Relaxed structures from a DFT study of the coincidence interface of Ir(111) with Si-terminated 3C-SiC(111)

They can include metastable forms and reference structures, such as a clean host or a free molecule. Learned potentials proposed many of the starting structures, and made any amorphous part.

A slab (C36Ir47Si36), relaxed in r2SCAN with the first 18 atoms held:
119
Lattice="8.1561 4.7089 0 -8.1561 4.7089 0 0 0 29.6038" pbc="T T F"
Si 0.007 3.134 22.974
Si -2.712 4.703 22.974
Si 2.725 4.703 22.974
Si -5.431 6.273 22.974
Si 0.007 6.273 22.974
Si 5.444 6.273 22.974
Si -2.712 7.843 22.974
Si 2.725 7.843 22.974
Si 0.007 9.412 22.974
C 0.913 1.564 23.603
C -1.806 3.134 23.603
C 3.631 3.134 23.603
C -4.525 4.703 23.603
C 0.913 4.703 23.603
C 6.35 4.703 23.603
C -1.806 6.273 23.603
C 3.631 6.273 23.603
C 0.913 7.843 23.603
Ir -1.799 1.566 6.532
Ir 0.913 1.564 6.534
Ir -5.889 3.924 6.532
Ir -3.157 3.91 6.55
Ir -0.448 3.917 6.535
Ir 2.27 3.911 6.532
Ir 4.979 3.916 6.55
Ir -4.525 6.276 6.535
Ir -1.806 6.273 6.532
Ir 0.916 6.285 6.55
Ir 3.631 6.273 6.534
Ir -0.444 8.627 6.535
Ir -0.447 0.787 8.703
Ir -4.526 3.135 8.698
Ir -1.806 3.13 8.734
Ir 0.919 3.13 8.703
Ir 3.628 3.136 8.734
Ir -5.89 5.484 8.703
Ir -3.173 5.499 8.695
Ir -0.452 5.476 8.695
Ir 2.271 5.487 8.698
Ir 4.993 5.489 8.698
Ir -1.792 7.844 8.695
Ir 0.917 7.845 8.734
Ir -0.422 2.341 10.922
Ir 2.253 2.332 10.922
Ir -3.173 2.35 10.915
Ir -7.249 4.728 10.922
Ir -4.536 4.715 10.91
Ir -1.808 4.705 10.908
Ir 0.909 4.688 10.91
Ir 3.636 4.71 10.915
Ir 6.366 4.708 10.91
Ir -3.163 7.059 10.908
Ir -0.447 7.055 10.908
Ir 2.275 7.051 10.915
Ir -1.853 1.564 13.105
Ir -0.392 3.829 13.099
Ir -5.86 3.878 13.105
Ir 5.021 3.86 13.121
Ir -3.13 3.974 13.121
Ir 2.295 3.96 13.105
Ir -4.629 6.27 13.099
Ir -1.806 6.273 13.127
Ir 0.847 6.276 13.121
Ir 3.631 6.273 13.146
Ir -0.397 8.72 13.099
Si -2.63 1.564 15.399
Si -5.472 3.205 15.399
Si -0.014 3.171 15.369
Si 5.407 3.201 15.406
Si -2.752 4.637 15.406
Si 2.684 4.632 15.399
Si -5.388 6.272 15.369
Si 0.083 6.272 15.406
Si -0.016 9.376 15.369
C 0.913 1.564 15.935
C -1.806 6.273 15.915
C 3.631 6.273 15.905
C -1.8 3.134 16.096
C 3.629 3.128 16.096
C -4.528 4.709 16.097
C 0.91 4.698 16.097
C 6.357 4.704 16.097
C 0.909 7.848 16.096
Si 0.913 1.564 17.884
Si -1.806 6.273 17.903
Si 3.631 6.273 17.898
Si -1.803 3.132 17.956
Si 3.629 3.133 17.956
Si -4.528 4.705 17.956
Si 0.913 4.7 17.956
Si 6.353 4.706 17.956
Si 0.913 7.846 17.956
C -3.624 3.125 18.548
C 4.533 4.713 18.548
C 1.829 6.273 18.548
C -0.889 1.565 18.554
C 1.814 3.125 18.554
C -6.343 4.712 18.554
C -0.905 4.712 18.55
C -3.608 6.273 18.55
C -0.905 7.834 18.55
Si -0.893 1.564 20.449
Si -3.622 3.127 20.449
Si 1.816 3.128 20.449
Si -6.341 4.709 20.449
Si 4.534 4.71 20.449
Si 1.827 6.273 20.449
Si -0.903 4.709 20.45
Si -3.612 6.273 20.45
Si -0.903 7.837 20.45
C -2.709 1.564 21.044
C -5.433 3.137 21.044
C 0.005 3.137 21.045
C -2.714 4.7 21.043
C 2.724 4.701 21.044
C -5.427 6.273 21.045
C 0.011 6.273 21.043
C -2.714 7.846 21.043
C 0.005 9.409 21.045

A slab (C36Ir48Si36), relaxed in r2SCAN with the first 18 atoms held:
120
Lattice="8.1561 4.7089 0 -8.1561 4.7089 0 0 0 29.6038" pbc="T T F"
Si -2.713 1.566 22.974
Si -5.432 3.136 22.974
Si 0.005 3.136 22.974
Si -8.151 4.706 22.974
Si -2.713 4.706 22.974
Si 2.724 4.706 22.974
Si -5.432 6.275 22.974
Si 0.005 6.275 22.974
Si -2.713 7.845 22.974
C 0.911 1.566 23.603
C -1.807 3.136 23.603
C 3.63 3.136 23.603
C -4.526 4.706 23.603
C 0.911 4.706 23.603
C 6.349 4.706 23.603
C -1.807 6.275 23.603
C 3.63 6.275 23.603
C 0.911 7.845 23.603
Ir 0.458 0.781 6.495
Ir -3.62 3.136 6.494
Ir -0.9 3.136 6.495
Ir 1.818 3.136 6.494
Ir 4.537 3.136 6.495
Ir -4.98 5.491 6.495
Ir -2.261 5.49 6.495
Ir 0.458 5.491 6.495
Ir 3.177 5.49 6.495
Ir 5.895 5.491 6.495
Ir -0.901 7.845 6.494
Ir 1.819 7.845 6.495
Ir 0.462 2.346 8.664
Ir -2.257 2.357 8.664
Ir 3.18 2.357 8.664
Ir -6.338 4.706 8.672
Ir -3.626 4.705 8.664
Ir -0.901 4.706 8.672
Ir 1.811 4.705 8.664
Ir 4.536 4.706 8.672
Ir 7.249 4.705 8.664
Ir -2.257 7.055 8.664
Ir 0.461 7.066 8.664
Ir 3.181 7.055 8.664
Ir -0.901 1.566 10.861
Ir 1.823 1.567 10.865
Ir -4.981 3.916 10.865
Ir -2.263 3.925 10.865
Ir 0.456 3.916 10.865
Ir 3.174 3.925 10.865
Ir 5.893 3.916 10.865
Ir -3.62 6.275 10.861
Ir -0.896 6.276 10.865
Ir 1.818 6.275 10.861
Ir 4.542 6.276 10.865
Ir 0.455 8.634 10.865
Ir 0.425 0.715 13.101
Ir -3.62 3.136 13.063
Ir -0.826 3.14 13.101
Ir 1.818 3.136 13.063
Ir 4.611 3.14 13.101
Ir -2.294 5.424 13.101
Ir 3.143 5.424 13.101
Ir -5.02 5.553 13.101
Ir 0.417 5.553 13.101
Ir 5.855 5.553 13.101
Ir -0.901 7.845 13.063
Ir 1.893 7.849 13.101
Si -2.712 1.567 15.391
Si 0.005 3.135 15.391
Si -8.152 4.707 15.391
Si -2.714 4.707 15.391
Si 2.723 4.707 15.391
Si -5.431 6.275 15.391
Si 0.006 6.275 15.391
Si -2.714 7.844 15.391
Si 2.723 7.844 15.391
C 0.917 1.576 16.045
C -1.818 3.136 16.045
C 3.62 3.136 16.045
C -4.521 4.697 16.045
C 0.917 4.697 16.045
C 6.354 4.697 16.045
C -1.802 6.285 16.045
C 3.635 6.285 16.045
C 0.901 7.845 16.045
Si 0.912 1.568 17.939
Si -1.809 3.136 17.939
Si 3.628 3.136 17.939
Si -4.525 4.704 17.939
Si 0.913 4.704 17.939
Si 6.35 4.704 17.939
Si -1.806 6.277 17.939
Si 3.631 6.277 17.939
Si 0.909 7.845 17.939
C -0.901 1.566 18.55
C -3.62 3.136 18.559
C 1.818 3.136 18.559
C -6.338 4.706 18.55
C -0.901 4.706 18.55
C 4.536 4.706 18.55
C -3.62 6.275 18.55
C 1.818 6.275 18.55
C -0.901 7.845 18.559
Si -0.901 1.566 20.45
Si -6.338 4.706 20.45
Si -0.901 4.706 20.45
Si 4.536 4.706 20.45
Si -3.62 6.275 20.45
Si 1.818 6.275 20.45
Si -3.62 3.136 20.454
Si 1.818 3.136 20.454
Si -0.901 7.845 20.454
C -2.713 1.566 21.046
C -5.433 3.136 21.046
C 0.004 3.136 21.046
C -8.15 4.706 21.046
C -2.713 4.706 21.046
C 2.724 4.706 21.046
C -5.432 6.275 21.046
C 0.006 6.275 21.046
C -2.714 7.845 21.046

A slab (C36Ir49Si36), relaxed in r2SCAN with the first 18 atoms held:
121
Lattice="8.1561 4.7089 0 -8.1561 4.7089 0 0 0 29.6038" pbc="T T F"
Si 0.003 3.132 22.974
Si -2.715 4.702 22.974
Si 2.722 4.702 22.974
Si -5.434 6.272 22.974
Si 0.003 6.272 22.974
Si 5.441 6.272 22.974
Si -2.715 7.841 22.974
Si 2.722 7.841 22.974
Si 0.003 9.411 22.974
C 0.91 1.563 23.603
C -1.809 3.132 23.603
C 3.628 3.132 23.603
C -4.528 4.702 23.603
C 0.91 4.702 23.603
C 6.347 4.702 23.603
C -1.809 6.272 23.603
C 3.628 6.272 23.603
C 0.91 7.841 23.603
Ir 0.461 0.784 6.415
Ir -3.623 3.131 6.42
Ir -0.91 3.133 6.415
Ir 1.815 3.134 6.42
Ir 4.532 3.131 6.424
Ir -4.979 5.485 6.424
Ir -2.261 5.49 6.424
Ir 0.453 5.49 6.415
Ir 3.174 5.482 6.415
Ir 5.898 5.48 6.415
Ir -0.901 7.841 6.42
Ir 1.821 7.842 6.415
Ir -2.261 2.347 8.584
Ir 0.456 2.346 8.584
Ir 3.175 2.354 8.597
Ir -6.34 4.703 8.585
Ir -3.627 4.698 8.597
Ir -0.904 4.701 8.585
Ir 1.811 4.704 8.588
Ir 4.536 4.701 8.585
Ir 7.253 4.703 8.584
Ir -2.256 7.054 8.597
Ir 0.461 7.06 8.588
Ir 3.176 7.051 8.588
Ir -0.903 1.563 10.796
Ir 1.802 1.566 10.79
Ir -4.985 3.909 10.798
Ir -2.258 3.903 10.79
Ir 0.454 3.916 10.79
Ir 3.17 3.925 10.798
Ir 5.904 3.928 10.79
Ir -3.621 6.272 10.768
Ir -0.894 6.272 10.798
Ir 1.816 6.272 10.789
Ir 4.537 6.27 10.79
Ir 0.457 8.629 10.79
Ir 0.424 0.713 13.045
Ir -0.83 3.137 13.045
Ir 4.57 3.161 12.963
Ir -2.254 5.442 12.963
Ir 3.131 5.43 13.041
Ir -5.023 5.502 12.963
Ir 5.854 5.547 13.045
Ir 0.429 5.553 13.041
Ir 1.887 7.832 13.041
Ir -3.612 3.124 13.053
Ir 1.804 3.128 13.053
Ir -0.9 7.853 13.053
Ir -3.621 6.272 15.02
Si 2.285 2.031 15.116
Si -2.903 4.089 15.116
Si -2.091 7.985 15.116
Si 0.076 0.043 15.368
Si -0.076 3.17 15.368
Si 2.717 4.722 15.365
Si 5.448 6.184 15.368
Si 0.024 6.266 15.365
Si 2.707 7.827 15.365
C 0.898 4.704 16.034
C 3.633 6.26 16.034
C 0.917 7.85 16.034
C 0.817 1.609 16.086
C -1.803 3.029 16.086
C 3.432 3.15 16.089
C -4.445 4.523 16.089
C 6.434 4.759 16.086
C -1.695 6.433 16.089
Si 3.601 3.123 17.93
Si -4.506 4.683 17.93
Si 0.899 4.705 17.932
Si -1.804 6.3 17.93
Si 3.631 6.261 17.932
Si 0.918 7.849 17.932
Si 0.908 1.578 17.959
Si -1.821 3.123 17.959
Si 6.361 4.696 17.959
C -6.331 4.71 18.544
C -0.914 4.706 18.544
C 4.537 4.69 18.544
C -3.621 6.272 18.535
C 1.816 6.272 18.545
C -0.903 1.563 18.579
C -3.623 3.113 18.579
C 1.8 3.143 18.579
C -0.886 7.85 18.579
Si -6.336 4.705 20.445
Si -0.907 4.704 20.445
Si 4.535 4.697 20.445
Si -3.621 6.272 20.439
Si 1.816 6.272 20.445
Si -0.903 1.563 20.464
Si -3.623 3.125 20.462
Si 1.811 3.137 20.462
Si -0.896 7.844 20.462
C -2.718 4.702 21.046
C 2.723 4.704 21.047
C -5.432 6.274 21.046
C 0.005 6.269 21.047
C -2.714 7.839 21.046
C 2.719 7.841 21.047
C -0.002 3.136 21.054
C -8.146 4.705 21.054
C 5.44 6.264 21.054

A slab (C36Ir48Si36), relaxed in r2SCAN with the first 18 atoms held:
120
Lattice="8.1561 4.7089 0 -8.1561 4.7089 0 0 0 29.6038" pbc="T T F"
Si 0.007 3.128 22.974
Si -2.711 4.698 22.974
Si 2.726 4.698 22.974
Si -5.43 6.268 22.974
Si 0.007 6.268 22.974
Si 5.445 6.268 22.974
Si -2.711 7.837 22.974
Si 2.726 7.837 22.974
Si 0.007 9.407 22.974
C 0.914 1.559 23.603
C -1.805 3.128 23.603
C 3.632 3.128 23.603
C -4.524 4.698 23.603
C 0.914 4.698 23.603
C 6.351 4.698 23.603
C -1.805 6.268 23.603
C 3.632 6.268 23.603
C 0.914 7.837 23.603
Ir -1.803 1.561 6.518
Ir 0.914 1.559 6.511
Ir -5.886 3.914 6.518
Ir -3.164 3.91 6.518
Ir -0.449 3.914 6.518
Ir 2.274 3.91 6.518
Ir 4.989 3.914 6.518
Ir -4.522 6.27 6.518
Ir -1.805 6.268 6.511
Ir 0.916 6.27 6.518
Ir 3.632 6.268 6.511
Ir -0.445 8.619 6.518
Ir -0.449 0.779 8.677
Ir -4.518 3.129 8.677
Ir -1.805 3.128 8.721
Ir 0.919 3.129 8.677
Ir 3.632 3.128 8.721
Ir -5.886 5.478 8.677
Ir -3.168 5.488 8.677
Ir -0.448 5.478 8.677
Ir 2.27 5.488 8.677
Ir 4.989 5.478 8.677
Ir -1.799 7.838 8.677
Ir 0.914 7.837 8.721
Ir -3.174 2.34 10.89
Ir -0.438 2.337 10.89
Ir 2.264 2.34 10.89
Ir -7.241 4.708 10.89
Ir -4.524 4.698 10.88
Ir -1.804 4.708 10.89
Ir 0.914 4.698 10.88
Ir 3.634 4.708 10.89
Ir 6.351 4.698 10.88
Ir -3.157 7.046 10.89
Ir -0.455 7.049 10.89
Ir 2.281 7.046 10.89
Ir -1.858 1.558 13.111
Ir 0.914 1.559 13.106
Ir -5.857 3.868 13.111
Ir -0.419 3.868 13.111
Ir 5.018 3.868 13.111
Ir -3.139 3.959 13.111
Ir 2.299 3.959 13.111
Ir -4.576 6.267 13.111
Ir -1.805 6.268 13.106
Ir 0.861 6.267 13.111
Ir 3.632 6.268 13.106
Ir -0.42 8.668 13.111
Si -2.636 1.557 15.393
Si -5.467 3.195 15.393
Si -0.029 3.195 15.393
Si 5.408 3.195 15.393
Si -2.75 4.633 15.393
Si 2.687 4.633 15.393
Si -5.354 6.266 15.393
Si 0.083 6.266 15.393
Si -0.032 9.342 15.393
C 0.914 1.559 15.915
C -1.805 6.268 15.915
C 3.632 6.268 15.915
C -1.805 3.128 16.098
C 3.632 3.128 16.098
C -4.524 4.698 16.1
C 0.914 4.698 16.1
C 6.351 4.698 16.1
C 0.914 7.837 16.098
Si 0.914 1.559 17.9
Si -1.805 6.268 17.9
Si 3.632 6.268 17.9
Si -1.805 3.128 17.958
Si 3.632 3.128 17.958
Si -4.524 4.698 17.959
Si 0.914 4.698 17.959
Si 6.351 4.698 17.959
Si 0.914 7.837 17.958
C -0.888 1.559 18.551
C -3.623 3.119 18.551
C 1.815 3.119 18.551
C -6.342 4.707 18.551
C -0.904 4.707 18.551
C 4.533 4.707 18.551
C -3.607 6.268 18.551
C 1.83 6.268 18.551
C -0.904 7.828 18.551
Si -0.892 1.559 20.451
Si -3.621 3.122 20.451
Si 1.816 3.122 20.451
Si -6.34 4.704 20.451
Si -0.903 4.704 20.451
Si 4.535 4.704 20.451
Si -3.61 6.268 20.451
Si 1.827 6.268 20.451
Si -0.903 7.831 20.451
C 0.005 3.132 21.044
C -2.713 4.695 21.044
C 2.724 4.695 21.044
C -5.426 6.268 21.044
C 0.011 6.268 21.044
C 5.448 6.268 21.044
C -2.713 7.841 21.044
C 2.724 7.841 21.044
C 0.005 9.404 21.044

A slab (C36Ir48Si36), relaxed in r2SCAN with the first 18 atoms held:
120
Lattice="8.1561 4.7089 0 -8.1561 4.7089 0 0 0 29.6038" pbc="T T F"
Si 0.006 0.004 22.974
Si -2.712 1.574 22.974
Si 2.725 1.574 22.974
Si -5.431 3.143 22.974
Si 0.006 3.143 22.974
Si 5.444 3.143 22.974
Si -2.712 4.713 22.974
Si 2.725 4.713 22.974
Si 0.006 6.283 22.974
C 0.913 1.574 23.603
C -1.806 3.143 23.603
C 3.631 3.143 23.603
C -4.525 4.713 23.603
C 0.913 4.713 23.603
C 6.35 4.713 23.603
C -1.806 6.283 23.603
C 3.631 6.283 23.603
C 0.913 7.852 23.603
Ir -3.168 2.359 6.516
Ir -0.446 2.355 6.516
Ir 2.269 2.359 6.516
Ir -7.241 4.715 6.516
Ir -4.525 4.713 6.509
Ir -1.804 4.715 6.516
Ir 0.913 4.713 6.509
Ir 3.634 4.715 6.516
Ir 6.35 4.713 6.509
Ir -3.165 7.064 6.516
Ir -0.45 7.068 6.516
Ir 2.273 7.064 6.516
Ir -1.8 1.574 8.676
Ir 0.913 1.574 8.72
Ir -5.887 3.933 8.676
Ir -3.168 3.923 8.676
Ir -0.45 3.933 8.676
Ir 2.27 3.923 8.676
Ir 4.988 3.933 8.676
Ir -4.519 6.283 8.676
Ir -1.806 6.283 8.72
Ir 0.918 6.283 8.676
Ir 3.631 6.283 8.72
Ir -0.449 8.632 8.676
Ir -0.456 0.785 10.889
Ir -1.806 3.143 10.878
Ir 3.631 3.143 10.878
Ir -4.523 3.153 10.889
Ir 0.914 3.153 10.889
Ir -5.876 5.491 10.889
Ir -3.175 5.494 10.889
Ir -0.439 5.491 10.889
Ir 2.263 5.494 10.889
Ir 4.998 5.491 10.889
Ir -1.804 7.862 10.889
Ir 0.913 7.852 10.878
Ir -3.139 2.313 13.11
Ir 2.298 2.313 13.11
Ir -0.421 2.404 13.11
Ir -7.296 4.713 13.11
Ir -4.525 4.713 13.105
Ir -1.858 4.713 13.11
Ir 0.913 4.713 13.105
Ir 3.579 4.713 13.11
Ir 6.35 4.713 13.105
Ir -0.42 7.022 13.11
Ir -3.139 7.113 13.11
Ir 2.298 7.113 13.11
Si -2.749 1.64 15.392
Si 2.688 1.64 15.392
Si -0.033 3.078 15.392
Si -8.074 4.712 15.392
Si -2.636 4.712 15.392
Si 2.801 4.712 15.392
Si -0.03 6.349 15.392
Si -2.751 7.787 15.392
Si 2.686 7.787 15.392
C -4.525 4.713 15.914
C 0.913 4.713 15.914
C 6.35 4.713 15.914
C 0.913 1.574 16.097
C -1.806 3.143 16.099
C 3.631 3.143 16.099
C -1.806 6.283 16.097
C 3.631 6.283 16.097
C 0.913 7.852 16.099
Si -4.525 4.713 17.899
Si 0.913 4.713 17.899
Si 6.35 4.713 17.899
Si 0.913 1.574 17.957
Si -1.806 3.143 17.959
Si 3.631 3.143 17.959
Si -1.806 6.283 17.957
Si 3.631 6.283 17.957
Si 0.913 7.852 17.959
C -0.905 1.564 18.551
C -3.624 3.152 18.551
C 1.814 3.152 18.551
C -6.327 4.713 18.551
C -0.889 4.713 18.551
C 4.548 4.713 18.551
C -3.624 6.273 18.551
C 1.814 6.273 18.551
C -0.905 7.861 18.551
Si -0.903 1.567 20.451
Si -3.622 3.15 20.451
Si 1.815 3.15 20.451
Si -6.33 4.713 20.451
Si -0.892 4.713 20.451
Si 4.545 4.713 20.451
Si -3.622 6.276 20.451
Si 1.815 6.276 20.451
Si -0.903 7.858 20.451
C -2.714 1.577 21.044
C 2.723 1.577 21.044
C -5.433 3.14 21.044
C 0.005 3.14 21.044
C -8.146 4.713 21.044
C -2.708 4.713 21.044
C 2.729 4.713 21.044
C 0.005 6.286 21.044
C -2.714 7.849 21.044

A periodic cell (C36Ir72Si36), relaxed in r2SCAN with the first 30 atoms held:
144
Lattice="8.1561 4.7089 0 -8.1561 4.7089 0 0 0 23.4848" pbc="T T T"
Ir -0.453 0.756 0.962
Ir -4.538 3.143 0.962
Ir -1.806 3.129 1.005
Ir 0.899 3.143 0.962
Ir 3.631 3.129 1.005
Ir -5.865 5.488 0.962
Ir -3.172 5.465 0.962
Ir -0.428 5.488 0.962
Ir 2.266 5.465 0.962
Ir 5.01 5.488 0.962
Ir 0.912 7.838 1.005
Ir -1.819 7.852 0.962
Si -2.706 1.571 21.888
Si -0.008 3.128 21.888
Si -2.705 4.687 21.888
Si 2.732 4.687 21.888
Si -5.425 6.28 21.888
Si 0.013 6.28 21.888
Si -2.726 7.837 21.888
Si 2.711 7.837 21.888
Si 0.013 9.396 21.888
C -1.806 3.129 22.402
C 3.631 3.129 22.402
C 0.912 7.838 22.402
C 0.912 1.559 22.519
C -4.525 4.699 22.489
C 0.912 4.699 22.489
C 6.35 4.699 22.489
C -1.806 6.268 22.519
C 3.631 6.268 22.519
Ir -4.525 4.699 3.112
Ir 0.912 4.699 3.112
Ir 6.35 4.699 3.112
Ir -3.172 2.336 3.178
Ir -0.436 2.343 3.178
Ir 2.265 2.336 3.178
Ir -7.248 4.708 3.178
Ir -1.81 4.708 3.178
Ir 3.627 4.708 3.178
Ir -0.453 7.044 3.178
Ir -3.155 7.052 3.178
Ir 2.282 7.052 3.178
Ir -1.804 1.557 5.373
Ir 0.912 1.559 5.4
Ir -5.883 3.917 5.373
Ir -3.169 3.913 5.373
Ir -0.446 3.917 5.373
Ir 2.268 3.913 5.373
Ir 4.992 3.917 5.373
Ir -4.523 6.265 5.373
Ir -1.806 6.268 5.4
Ir 0.915 6.265 5.373
Ir 3.631 6.268 5.4
Ir -0.45 8.622 5.373
Ir -0.454 0.781 7.595
Ir -4.515 3.132 7.595
Ir -1.806 3.129 7.634
Ir 0.922 3.132 7.595
Ir 3.631 3.129 7.634
Ir -5.887 5.474 7.595
Ir -3.173 5.49 7.595
Ir -0.449 5.474 7.595
Ir 2.265 5.49 7.595
Ir 4.988 5.474 7.595
Ir -1.797 7.84 7.595
Ir 0.912 7.838 7.634
Ir -3.175 2.343 9.821
Ir -0.441 2.336 9.821
Ir 2.262 2.343 9.821
Ir -7.24 4.707 9.821
Ir -4.525 4.699 9.807
Ir -1.802 4.707 9.821
Ir 0.912 4.699 9.807
Ir 3.635 4.707 9.821
Ir 6.35 4.699 9.807
Ir -3.16 7.045 9.821
Ir 2.277 7.045 9.821
Ir -0.457 7.052 9.821
Ir -1.859 1.558 12.035
Ir 0.912 1.559 12.024
Ir -5.857 3.869 12.035
Ir -0.419 3.869 12.035
Ir 5.018 3.869 12.035
Ir -3.14 3.96 12.035
Ir 2.297 3.96 12.035
Ir -4.578 6.267 12.035
Ir -1.806 6.268 12.024
Ir 0.86 6.267 12.035
Ir 3.631 6.268 12.024
Ir -0.422 8.669 12.035
Si -2.635 1.557 14.319
Si -5.468 3.197 14.319
Si -0.031 3.197 14.319
Si 5.407 3.197 14.319
Si -2.753 4.632 14.319
Si 2.684 4.632 14.319
Si -5.353 6.266 14.319
Si 0.084 6.266 14.319
Si -0.035 9.341 14.319
C 0.912 1.559 14.843
C -1.806 6.268 14.843
C 3.631 6.268 14.843
C -1.806 3.129 15.024
C 3.631 3.129 15.024
C -4.525 4.699 15.031
C 0.912 4.699 15.031
C 6.35 4.699 15.031
C 0.912 7.838 15.024
Si 0.912 1.559 16.825
Si -1.806 6.268 16.825
Si 3.631 6.268 16.825
Si -1.806 3.129 16.881
Si 3.631 3.129 16.881
Si -4.525 4.699 16.886
Si 0.912 4.699 16.886
Si 6.35 4.699 16.886
Si 0.912 7.838 16.881
C -0.891 1.562 17.482
C -3.621 3.12 17.482
C 1.816 3.12 17.482
C -6.344 4.705 17.482
C -0.907 4.705 17.482
C 4.531 4.705 17.482
C -3.61 6.271 17.482
C 1.828 6.271 17.482
C -0.902 7.829 17.482
Si -0.893 1.561 19.372
Si -3.621 3.122 19.372
Si 1.817 3.122 19.372
Si -6.342 4.703 19.372
Si -0.905 4.703 19.372
Si 4.533 4.703 19.372
Si -3.612 6.27 19.372
Si 1.825 6.27 19.372
Si -0.902 7.831 19.372
C -5.422 3.13 19.987
C 0.016 3.13 19.987
C -2.718 4.706 19.987
C 2.719 4.706 19.987
C -5.435 6.259 19.987
C 0.003 6.259 19.987
C 5.44 6.259 19.987
C -2.703 7.839 19.987
C 0 9.415 19.987

A periodic cell (C36Ir71Si36), relaxed in r2SCAN with the first 30 atoms held:
143
Lattice="8.1561 4.7089 0 -8.1561 4.7089 0 0 0 23.4848" pbc="T T T"
Ir -0.452 0.756 0.962
Ir -4.537 3.143 0.962
Ir -1.805 3.129 1.005
Ir 0.9 3.143 0.962
Ir 3.632 3.129 1.005
Ir -5.864 5.488 0.962
Ir -3.171 5.465 0.962
Ir -0.427 5.488 0.962
Ir 2.267 5.465 0.962
Ir 5.01 5.488 0.962
Ir 0.913 7.838 1.005
Ir -1.819 7.852 0.962
Si -2.705 1.571 21.888
Si -0.007 3.129 21.888
Si -2.704 4.687 21.888
Si 2.733 4.687 21.888
Si -5.424 6.28 21.888
Si 0.014 6.28 21.888
Si -2.726 7.837 21.888
Si 2.712 7.837 21.888
Si 0.014 9.396 21.888
C -1.805 3.129 22.402
C 3.632 3.129 22.402
C 0.913 7.838 22.402
C 0.913 1.559 22.519
C -4.524 4.699 22.489
C 0.913 4.699 22.489
C 6.351 4.699 22.489
C -1.805 6.268 22.519
C 3.632 6.268 22.519
Ir -4.523 4.699 3.115
Ir 0.913 4.699 3.115
Ir 6.35 4.698 3.115
Ir -3.172 2.337 3.181
Ir -0.434 2.342 3.181
Ir 2.264 2.335 3.181
Ir -7.247 4.71 3.181
Ir -1.81 4.708 3.181
Ir 3.629 4.708 3.181
Ir -0.452 7.044 3.181
Ir -3.155 7.053 3.181
Ir 2.283 7.051 3.181
Ir -1.802 1.555 5.371
Ir 0.913 1.559 5.41
Ir -5.881 3.919 5.371
Ir -3.161 3.908 5.391
Ir -0.444 3.918 5.373
Ir 2.267 3.913 5.371
Ir 4.984 3.913 5.391
Ir -4.521 6.265 5.373
Ir -1.805 6.268 5.402
Ir 0.916 6.275 5.391
Ir 3.632 6.268 5.403
Ir -0.451 8.622 5.373
Ir -0.453 0.782 7.602
Ir -4.521 3.131 7.603
Ir -1.808 3.127 7.637
Ir 0.923 3.131 7.602
Ir 3.632 3.132 7.637
Ir -5.886 5.474 7.602
Ir -3.175 5.496 7.6
Ir -0.452 5.468 7.6
Ir 2.269 5.485 7.603
Ir 4.992 5.48 7.603
Ir -1.789 7.84 7.6
Ir 0.916 7.837 7.637
Ir -3.174 2.345 9.835
Ir -0.419 2.331 9.842
Ir 2.248 2.328 9.842
Ir -7.245 4.729 9.842
Ir -4.539 4.711 9.825
Ir -1.805 4.7 9.825
Ir 0.91 4.68 9.825
Ir 3.638 4.706 9.835
Ir 6.369 4.705 9.825
Ir 2.277 7.044 9.835
Ir -3.164 7.052 9.825
Ir -0.448 7.053 9.825
Ir -1.85 1.56 12.017
Ir -0.393 3.827 12.012
Ir -5.862 3.875 12.017
Ir 5.024 3.856 12.033
Ir -3.132 3.971 12.033
Ir 2.295 3.952 12.017
Ir -4.626 6.266 12.012
Ir -1.805 6.268 12.039
Ir 0.847 6.268 12.033
Ir -0.398 8.712 12.012
Ir 3.632 6.268 12.064
Si -2.626 1.559 14.316
Si -5.473 3.204 14.316
Si -0.014 3.168 14.288
Si 5.406 3.199 14.324
Si -2.753 4.63 14.324
Si 2.682 4.625 14.316
Si -5.386 6.267 14.288
Si 0.087 6.266 14.324
Si -0.016 9.369 14.288
C -1.805 6.268 14.834
C 3.632 6.268 14.823
C 0.913 1.559 14.855
C -1.799 3.13 15.015
C 3.629 3.123 15.015
C -4.528 4.704 15.02
C 0.91 4.693 15.02
C 6.357 4.699 15.02
C 0.909 7.843 15.015
Si 0.913 1.559 16.805
Si -1.805 6.268 16.823
Si 3.632 6.268 16.819
Si -1.803 3.127 16.873
Si 3.629 3.127 16.873
Si -4.528 4.7 16.877
Si 0.914 4.695 16.877
Si 6.354 4.701 16.877
Si 0.913 7.841 16.873
C -0.89 1.562 17.479
C -3.62 3.12 17.473
C 1.817 3.12 17.479
C -6.343 4.705 17.479
C -0.905 4.705 17.476
C 4.532 4.705 17.473
C -3.609 6.27 17.476
C 1.828 6.27 17.473
C -0.902 7.829 17.476
Si -0.893 1.561 19.367
Si -3.62 3.122 19.366
Si 1.818 3.123 19.367
Si -6.341 4.703 19.367
Si -0.903 4.703 19.368
Si 4.533 4.704 19.366
Si -3.612 6.27 19.368
Si 1.827 6.27 19.366
Si -0.901 7.832 19.368
C -5.421 3.13 19.986
C 0.016 3.13 19.986
C -2.718 4.706 19.985
C 2.72 4.706 19.986
C -5.434 6.259 19.986
C 0.004 6.259 19.985
C 5.441 6.259 19.986
C -2.703 7.84 19.985
C 0.001 9.415 19.986
